Relaxed crystal structures

MoNiIrSi2 (I4/mmm), relaxed in r2SCAN:
{"group": "I4/mmm", "cell": {"a": 2.845, "c": 32.634}, "sites": [["Mo", "4e", 0, 0, 0.1395], ["Ni", "4e", 0, 0, 0.2262], ["Ir", "4e", 0, 0, 0.4218], ["Si", "4e", 0, 0, 0.0353], ["Si", "4e", 0, 0, 0.3067]]}

MoNiIrSi2 (Pmc21), relaxed in r2SCAN:
{"group": "Pmc2_1", "cell": {"a": 3.646, "b": 6.556, "c": 5.738}, "sites": [["Mo", "2b", 0.5, 0.0616, 0.979], ["Ir", "2a", 0, 0.4319, 0.0167], ["Ni", "2a", 0, 0.8132, 0.1665], ["Si", "2a", 0, 0.8384, 0.7842], ["Si", "2b", 0.5, 0.6166, 0.2119]]}

MoNiIrSi2 (Pnma), relaxed in r2SCAN:
{"group": "Pnma", "cell": {"a": 5.894, "b": 3.906, "c": 11.216}, "sites": [["Mo", "4c", 0.3465, 0.75, 0.2219], ["Ni", "4c", 1.0175, 0.25, 0.1531], ["Ir", "4c", 0.6774, 0.75, 0.0182], ["Si", "4c", 0.6205, 0.25, 0.1526], ["Si", "4c", 0.0914, 0.75, 0.0556]]}

MoNiIrSi2 (Pnma), relaxed in r2SCAN:
{"group": "Pnma", "cell": {"a": 5.209, "b": 4.353, "c": 11.6}, "sites": [["Mo", "4c", 0.3575, 0.75, 0.252], ["Ir", "4c", 1.1184, 0.25, 0.1342], ["Ni", "4c", 0.5436, 0.75, 0.0463], ["Si", "4c", 0.6189, 0.25, 0.1473], ["Si", "4c", 0.0979, 0.75, 0.0489]]}

MoNiIrSi2 (P21/m), relaxed in r2SCAN:
{"group": "P2_1/m", "cell": {"a": 5.742, "b": 3.562, "c": 52.43, "beta": 89.85}, "sites": [["Mo", "2e", 0.9733, 0.75, 0.0447], ["Mo", "2e", 0.4738, 0.75, 0.0236], ["Ni", "2e", 0.1499, 0.25, 0.0087], ["Ni", "2e", 0.6487, 0.25, 0.0596], ["Si", "2e", 0.7716, 0.25, 0.0169], ["Si", "2e", 0.2705, 0.25, 0.0515], ["Mo", "2e", 0.0234, 0.25, 0.092], ["Mo", "2e", 0.5233, 0.25, 0.113], ["Ni", "2e", 0.8467, 0.75, 0.128], ["Ni", "2e", 0.348, 0.75, 0.0771], ["Si", "2e", 0.2256, 0.75, 0.1198], ["Si", "2e", 0.7262, 0.75, 0.0852], ["Mo", "2e", 0.9676, 0.75, 0.1815], ["Mo", "2e", 0.4707, 0.75, 0.1604], ["Ni", "2e", 0.1464, 0.25, 0.1454], ["Ni", "2e", 0.6455, 0.25, 0.1963], ["Si", "2e", 0.7683, 0.25, 0.1534], ["Si", "2e", 0.2664, 0.25, 0.1878], ["Mo", "2e", 0.0341, 0.25, 0.2296], ["Mo", "2e", 0.4944, 0.25, 0.2474], ["Ni", "2e", 0.8265, 0.75, 0.2621], ["Ni", "2e", 0.3404, 0.75, 0.2131], ["Si", "2e", 0.2081, 0.75, 0.2631], ["Si", "2e", 0.7209, 0.75, 0.2215], ["Ir", "2e", -0.0058, 0.75, 0.3085], ["Ir", "2e", 0.4903, 0.75, 0.2962], ["Si", "2e", 0.7899, 0.25, 0.2879], ["Si", "2e", 0.3287, 0.25, 0.3229], ["Ir", "2e", 1.0194, 0.25, 0.3541], ["Ir", "2e", 0.5186, 0.25, 0.3642], ["Si", "2e", 0.1775, 0.75, 0.3789], ["Si", "2e", 0.6889, 0.75, 0.3408], ["Ir", "2e", -0.01, 0.75, 0.421], ["Ir", "2e", 0.4897, 0.75, 0.4105], ["Si", "2e", 0.8286, 0.25, 0.3963], ["Si", "2e", 0.323, 0.25, 0.4347], ["Ir", "2e", 1.0126, 0.25, 0.467], ["Ir", "2e", 0.5119, 0.25, 0.4769], ["Si", "2e", 0.1789, 0.75, 0.491], ["Si", "2e", 0.6759, 0.75, 0.4525]]}

MoNiIrSi2 (P-1), relaxed in r2SCAN:
{"group": "P-1", "cell": {"a": 5.834, "b": 7.071, "c": 25.844, "alpha": 91.44, "beta": 89.56, "gamma": 89.79}, "sites": [["Mo", "2i", 0.9709, 0.3829, 0.0916], ["Mo", "2i", 0.9716, 0.8839, 0.0913], ["Mo", "2i", 0.4727, 0.3793, 0.0473], ["Mo", "2i", 0.4728, 0.8796, 0.0473], ["Mo", "2i", 0.0243, 0.1433, 0.187], ["Mo", "2i", 0.032, 0.6403, 0.1879], ["Mo", "2i", 0.4975, 0.1447, 0.2261], ["Mo", "2i", 0.4945, 0.6468, 0.2239], ["Ni", "2i", 0.149, 0.1266, 0.0174], ["Ni", "2i", 0.1497, 0.6269, 0.0177], ["Ni", "2i", 0.6435, 0.1364, 0.1208], ["Ni", "2i", 0.6471, 0.636, 0.1203], ["Ni", "2i", 0.3398, 0.388, 0.1552], ["Ni", "2i", 0.3386, 0.8907, 0.1554], ["Ni", "2i", 0.8294, 0.4002, 0.2546], ["Ni", "2i", 0.8304, 0.8995, 0.2539], ["Ir", "2i", 0.0165, 0.9711, 0.3432], ["Ir", "2i", 0.4877, 0.8625, 0.3234], ["Ir", "2i", 0.9977, 0.3899, 0.3491], ["Ir", "2i", 0.4868, 0.4278, 0.3202], ["Ir", "2i", 0.0029, 0.178, 0.4424], ["Ir", "2i", 0.5004, 0.1119, 0.4515], ["Ir", "2i", 1.001, 0.6084, 0.4516], ["Ir", "2i", 0.4998, 0.6884, 0.4427], ["Si", "2i", 0.7732, 0.1283, 0.0345], ["Si", "2i", 0.7736, 0.628, 0.0343], ["Si", "2i", 0.2695, 0.1345, 0.1033], ["Si", "2i", 0.2711, 0.6346, 0.1037], ["Si", "2i", 0.7164, 0.3913, 0.1721], ["Si", "2i", 0.7186, 0.8902, 0.1717], ["Si", "2i", 0.2064, 0.3978, 0.2532], ["Si", "2i", 0.2102, 0.896, 0.253], ["Si", "2i", 0.8179, 0.6574, 0.3068], ["Si", "2i", 0.7284, 0.1541, 0.3062], ["Si", "2i", 0.336, 0.1628, 0.3684], ["Si", "2i", 0.2092, 0.6694, 0.3697], ["Si", "2i", 0.8051, 0.8893, 0.4159], ["Si", "2i", 0.6727, 0.3919, 0.4096], ["Si", "2i", 0.3145, 0.4018, 0.4783], ["Si", "2i", 0.1848, 0.9015, 0.4784]]}

MoNiIrSi2 (Pm), relaxed in r2SCAN:
{"group": "Pm", "cell": {"a": 6.03, "b": 3.525, "c": 50.084, "beta": 89.93}, "sites": [["Mo", "1b", 0.978, 0.5, 0.767], ["Mo", "1b", 0.5459, 0.5, 0.7473], ["Ni", "1a", 0.171, 0, 0.7351], ["Ni", "1a", 0.6761, 0, 0.7841], ["Si", "1a", 0.7979, 0, 0.726], ["Si", "1a", 0.3051, 0, 0.775], ["Mo", "1a", 0.0484, 0, 0.8155], ["Mo", "1a", 0.5466, 0, 0.8391], ["Ni", "1b", 0.8747, 0.5, 0.8538], ["Ni", "1b", 0.3749, 0.5, 0.8016], ["Si", "1b", 0.2442, 0.5, 0.845], ["Si", "1b", 0.746, 0.5, 0.8106], ["Mo", "1b", 1.0022, 0.5, 0.9095], ["Mo", "1b", 0.5001, 0.5, 0.8863], ["Ni", "1a", 0.1754, 0, 0.8719], ["Ni", "1a", 0.6739, 0, 0.924], ["Si", "1a", 0.8026, 0, 0.8804], ["Si", "1a", 0.3021, 0, 0.9158], ["Mo", "1a", 0.0457, 0, 0.957], ["Mo", "1a", 0.5457, 0, 0.98], ["Ni", "1b", 0.8727, 0.5, 0.9945], ["Ni", "1b", 0.3737, 0.5, 0.9425], ["Si", "1b", 0.2448, 0.5, 0.9862], ["Si", "1b", 0.7455, 0.5, 0.9508], ["Mo", "1b", 1.0004, 0.5, 0.0505], ["Mo", "1b", 0.5008, 0.5, 0.0274], ["Ni", "1a", 0.1734, 0, 0.0129], ["Ni", "1a", 0.6728, 0, 0.0649], ["Si", "1a", 0.8016, 0, 0.0213], ["Si", "1a", 0.3011, 0, 0.0566], ["Mo", "1a", 0.0445, 0, 0.0978], ["Mo", "1a", 0.5439, 0, 0.1209], ["Ni", "1b", 0.8712, 0.5, 0.1354], ["Ni", "1b", 0.3718, 0.5, 0.0834], ["Si", "1b", 0.2435, 0.5, 0.1271], ["Si", "1b", 0.7437, 0.5, 0.0917], ["Mo", "1b", 0.9983, 0.5, 0.1914], ["Mo", "1b", 0.4981, 0.5, 0.1684], ["Ni", "1a", 0.1705, 0, 0.1538], ["Ni", "1a", 0.6684, 0, 0.2057], ["Si", "1a", 0.7989, 0, 0.1621], ["Si", "1a", 0.2963, 0, 0.1974], ["Mo", "1a", 0.0494, 0, 0.2396], ["Mo", "1a", 0.5294, 0, 0.2589], ["Ni", "1b", 0.8824, 0.5, 0.2747], ["Ni", "1b", 0.3682, 0.5, 0.2237], ["Si", "1b", 0.2532, 0.5, 0.2707], ["Si", "1b", 0.7454, 0.5, 0.2322], ["Si", "1a", 0.7576, 0, 0.2987], ["Ir", "1b", 0.5268, 0.5, 0.3081], ["Ir", "1a", 0.1387, 0, 0.306], ["Si", "1b", 0.9371, 0.5, 0.3304], ["Si", "1a", 0.4179, 0, 0.3438], ["Ir", "1b", 0.6401, 0.5, 0.3624], ["Ir", "1a", 0.0469, 0, 0.3624], ["Si", "1b", 0.2694, 0.5, 0.3821], ["Si", "1a", 0.7664, 0, 0.3979], ["Ir", "1b", 0.5477, 0.5, 0.4168], ["Ir", "1a", 0.1402, 0, 0.4169], ["Si", "1b", 0.921, 0.5, 0.436], ["Si", "1a", 0.4217, 0, 0.4518], ["Ir", "1b", 0.6397, 0.5, 0.4711], ["Ir", "1a", 0.0486, 0, 0.4713], ["Si", "1b", 0.266, 0.5, 0.4904], ["Si", "1a", 0.7652, 0, 0.5061], ["Ir", "1b", 0.5475, 0.5, 0.5253], ["Ir", "1a", 0.1386, 0, 0.5255], ["Si", "1b", 0.9205, 0.5, 0.5448], ["Si", "1a", 0.4195, 0, 0.5606], ["Ir", "1b", 0.6374, 0.5, 0.5797], ["Ir", "1a", 0.0452, 0, 0.5797], ["Si", "1b", 0.2642, 0.5, 0.5991], ["Si", "1a", 0.7667, 0, 0.6149], ["Ir", "1b", 0.5475, 0.5, 0.6343], ["Ir", "1a", 0.1406, 0, 0.6338], ["Si", "1b", 0.918, 0.5, 0.6529], ["Si", "1a", 0.4279, 0, 0.6691], ["Ir", "1b", 0.6405, 0.5, 0.6901], ["Ir", "1a", 0.0439, 0, 0.6871], ["Si", "1b", 0.2658, 0.5, 0.7065]]}

MoNiIrSi2 (Pbcm), relaxed in r2SCAN:
{"group": "Pbcm", "cell": {"a": 7.198, "b": 7.397, "c": 4.94}, "sites": [["Mo", "4d", 0.2167, 0.1345, 0.25], ["Ni", "4c", 0.8726, 0.25, 0], ["Ir", "4d", 0.3873, 0.493, 0.25], ["Si", "4c", 0.5332, 0.25, 0], ["Si", "4d", 0.0628, 0.4477, 0.25]]}

MoNiIrSi2 (P21/m), relaxed in r2SCAN:
{"group": "P2_1/m", "cell": {"a": 6.013, "b": 3.603, "c": 48.775, "beta": 90.65}, "sites": [["Mo", "2e", 0.9836, 0.75, 0.0471], ["Mo", "2e", 0.4814, 0.75, 0.0244], ["Ni", "2e", 0.1526, 0.25, 0.0094], ["Ni", "2e", 0.6576, 0.25, 0.062], ["Si", "2e", 0.7797, 0.25, 0.0174], ["Si", "2e", 0.2831, 0.25, 0.0541], ["Mo", "2e", 0.0302, 0.25, 0.0959], ["Mo", "2e", 0.5319, 0.25, 0.1185], ["Ni", "2e", 0.8612, 0.75, 0.1336], ["Ni", "2e", 0.3561, 0.75, 0.0809], ["Si", "2e", 0.2345, 0.75, 0.1256], ["Si", "2e", 0.7306, 0.75, 0.0889], ["Mo", "2e", 0.9953, 0.75, 0.19], ["Mo", "2e", 0.4942, 0.75, 0.1675], ["Ni", "2e", 0.1649, 0.25, 0.1524], ["Ni", "2e", 0.6681, 0.25, 0.2049], ["Si", "2e", 0.792, 0.25, 0.1602], ["Si", "2e", 0.2929, 0.25, 0.197], ["Mo", "2e", 0.049, 0.25, 0.2396], ["Mo", "2e", 0.5325, 0.25, 0.2587], ["Ni", "2e", 0.8871, 0.75, 0.2753], ["Ni", "2e", 0.3665, 0.75, 0.2234], ["Si", "2e", 0.2585, 0.75, 0.2707], ["Si", "2e", 0.7464, 0.75, 0.2315], ["Si", "2e", 0.7642, 0.25, 0.2992], ["Ir", "2e", 0.5358, 0.75, 0.3083], ["Ir", "2e", 0.1494, 0.25, 0.3061], ["Si", "2e", 0.9554, 0.75, 0.3312], ["Si", "2e", 0.4354, 0.25, 0.3447], ["Ir", "2e", 0.658, 0.75, 0.3636], ["Ir", "2e", 0.0638, 0.25, 0.3639], ["Si", "2e", 0.2856, 0.75, 0.3833], ["Si", "2e", 0.7822, 0.25, 0.3996], ["Ir", "2e", 0.5663, 0.75, 0.4191], ["Ir", "2e", 0.1599, 0.25, 0.4198], ["Si", "2e", 0.95, 0.75, 0.4372], ["Si", "2e", 0.4506, 0.25, 0.4533], ["Ir", "2e", 0.6811, 0.75, 0.4741], ["Ir", "2e", 0.0808, 0.25, 0.4775], ["Si", "2e", 0.3043, 0.75, 0.4916]]}

MoNiIrSi2 (P21/m), relaxed in r2SCAN:
{"group": "P2_1/m", "cell": {"a": 5.988, "b": 3.658, "c": 48.163, "beta": 87.85}, "sites": [["Mo", "2e", 0.2188, 0.75, 0.2691], ["Mo", "2e", 0.2937, 0.25, 0.1749], ["Mo", "2e", 0.7284, 0.75, 0.2471], ["Mo", "2e", 0.7846, 0.25, 0.1969], ["Mo", "2e", 0.2516, 0.25, 0.3195], ["Mo", "2e", 0.2619, 0.75, 0.1246], ["Mo", "2e", 0.7281, 0.25, 0.3383], ["Mo", "2e", 0.7853, 0.75, 0.1057], ["Ni", "2e", 0.4046, 0.25, 0.2315], ["Ni", "2e", 0.1084, 0.75, 0.2125], ["Ni", "2e", 0.8871, 0.25, 0.2843], ["Ni", "2e", 0.6256, 0.75, 0.1598], ["Ni", "2e", 0.0765, 0.75, 0.3553], ["Ni", "2e", 0.4354, 0.25, 0.089], ["Ni", "2e", 0.5761, 0.75, 0.3031], ["Ni", "2e", 0.9376, 0.25, 0.1409], ["Ir", "2e", 0.7132, 0.75, 0.3881], ["Ir", "2e", 0.7951, 0.25, 0.055], ["Ir", "2e", 0.3297, 0.25, 0.3856], ["Ir", "2e", 0.1788, 0.75, 0.0589], ["Ir", "2e", 0.8124, 0.75, 0.4439], ["Ir", "2e", 0.7017, 0.25, -0.001], ["Ir", "2e", 0.2197, 0.25, 0.4438], ["Ir", "2e", 0.7043, 0.75, 0.5001], ["Si", "2e", 0.0265, 0.25, 0.239], ["Si", "2e", 0.4865, 0.75, 0.2051], ["Si", "2e", 0.513, 0.25, 0.2767], ["Si", "2e", 0.9995, 0.75, 0.1674], ["Si", "2e", 0.4505, 0.75, 0.3504], ["Si", "2e", 0.0607, 0.25, 0.0935], ["Si", "2e", 0.954, 0.75, 0.3109], ["Si", "2e", 0.5597, 0.25, 0.1332], ["Si", "2e", 0.9441, 0.25, 0.3793], ["Si", "2e", 0.5655, 0.75, 0.0653], ["Si", "2e", 0.1277, 0.75, 0.4114], ["Si", "2e", 0.3909, 0.25, 0.0334], ["Si", "2e", 0.6013, 0.25, 0.4249], ["Si", "2e", 0.9163, 0.75, 0.0197], ["Si", "2e", 0.4309, 0.75, 0.4643], ["Si", "2e", 0.922, 0.25, 0.4805]]}

MoNiIrSi2 (P21/m), relaxed in r2SCAN:
{"group": "P2_1/m", "cell": {"a": 6.068, "b": 3.487, "c": 25.263, "beta": 91.2}, "sites": [["Mo", "2e", 0.0158, 0.25, 0.3032], ["Mo", "2e", 0.0266, 0.25, 0.593], ["Mo", "2e", 0.1422, 0.25, 0.7748], ["Mo", "2e", 0.5283, 0.25, 0.5456], ["Ni", "2e", 0.1509, 0.25, 0.4821], ["Ni", "2e", 0.1927, 0.25, 0.2037], ["Ni", "2e", 0.643, 0.25, 0.3783], ["Ni", "2e", 0.6483, 0.25, 0.656], ["Ir", "2e", 0.2024, 0.25, 0.9979], ["Ir", "2e", 0.2944, 0.25, 0.8881], ["Ir", "2e", 0.3039, 0.25, 0.1056], ["Ir", "2e", 0.542, 0.25, 0.2692], ["Si", "2e", 0.2682, 0.25, 0.3947], ["Si", "2e", 0.2776, 0.25, 0.6762], ["Si", "2e", 0.5699, 0.25, 0.9626], ["Si", "2e", 0.5855, 0.25, 0.1745], ["Si", "2e", 0.7333, 0.25, 0.7435], ["Si", "2e", 0.7799, 0.25, 0.4633], ["Si", "2e", 0.9141, 0.25, 0.8578], ["Si", "2e", 0.927, 0.25, 0.0685]]}

MoNiIrSi2 (P21/m), relaxed in r2SCAN:
{"group": "P2_1/m", "cell": {"a": 6.062, "b": 3.491, "c": 50.325, "beta": 90.6}, "sites": [["Ir", "2e", 0.2039, 0.25, -0.0001], ["Si", "2e", 0.4264, 0.75, 0.0192], ["Si", "2e", 0.9275, 0.25, 0.035], ["Ir", "2e", 0.3011, 0.25, 0.0539], ["Ir", "2e", 0.7086, 0.75, 0.0543], ["Si", "2e", 0.0812, 0.75, 0.0734], ["Si", "2e", 0.5801, 0.25, 0.0891], ["Ir", "2e", 0.21, 0.25, 0.1079], ["Ir", "2e", 0.8036, 0.75, 0.1088], ["Si", "2e", 0.4348, 0.75, 0.127], ["Si", "2e", 0.931, 0.25, 0.1427], ["Ir", "2e", 0.3075, 0.25, 0.1616], ["Ir", "2e", 0.7092, 0.75, 0.1641], ["Si", "2e", 0.0881, 0.75, 0.1797], ["Si", "2e", 0.5871, 0.25, 0.1959], ["Ni", "2e", 0.1905, 0.25, 0.2107], ["Mo", "2e", 0.8548, 0.75, 0.2212], ["Si", "2e", 0.2627, 0.75, 0.2371], ["Ir", "2e", 0.5372, 0.25, 0.2435], ["Mo", "2e", 0.0105, 0.25, 0.2607], ["Si", "2e", 0.7161, 0.75, 0.2708], ["Ni", "2e", 0.3449, 0.75, 0.281], ["Ni", "2e", 0.6359, 0.25, 0.2982], ["Si", "2e", 0.2595, 0.25, 0.3064], ["Mo", "2e", 0.9639, 0.75, 0.3126], ["Mo", "2e", 0.4627, 0.75, 0.3361], ["Si", "2e", 0.768, 0.25, 0.3411], ["Ni", "2e", 0.1387, 0.25, 0.3502], ["Ni", "2e", 0.8379, 0.75, 0.3684], ["Si", "2e", 0.2089, 0.75, 0.3772], ["Mo", "2e", 0.5135, 0.25, 0.3824], ["Mo", "2e", 0.0136, 0.25, 0.4062], ["Si", "2e", 0.7121, 0.75, 0.4119], ["Ni", "2e", 0.3428, 0.75, 0.4204], ["Ni", "2e", 0.644, 0.25, 0.4387], ["Si", "2e", 0.2741, 0.25, 0.4474], ["Mo", "2e", 0.9724, 0.75, 0.4531], ["Mo", "2e", 0.4755, 0.75, 0.4764], ["Si", "2e", 0.777, 0.25, 0.4823], ["Ni", "2e", 0.1486, 0.25, 0.4908]]}
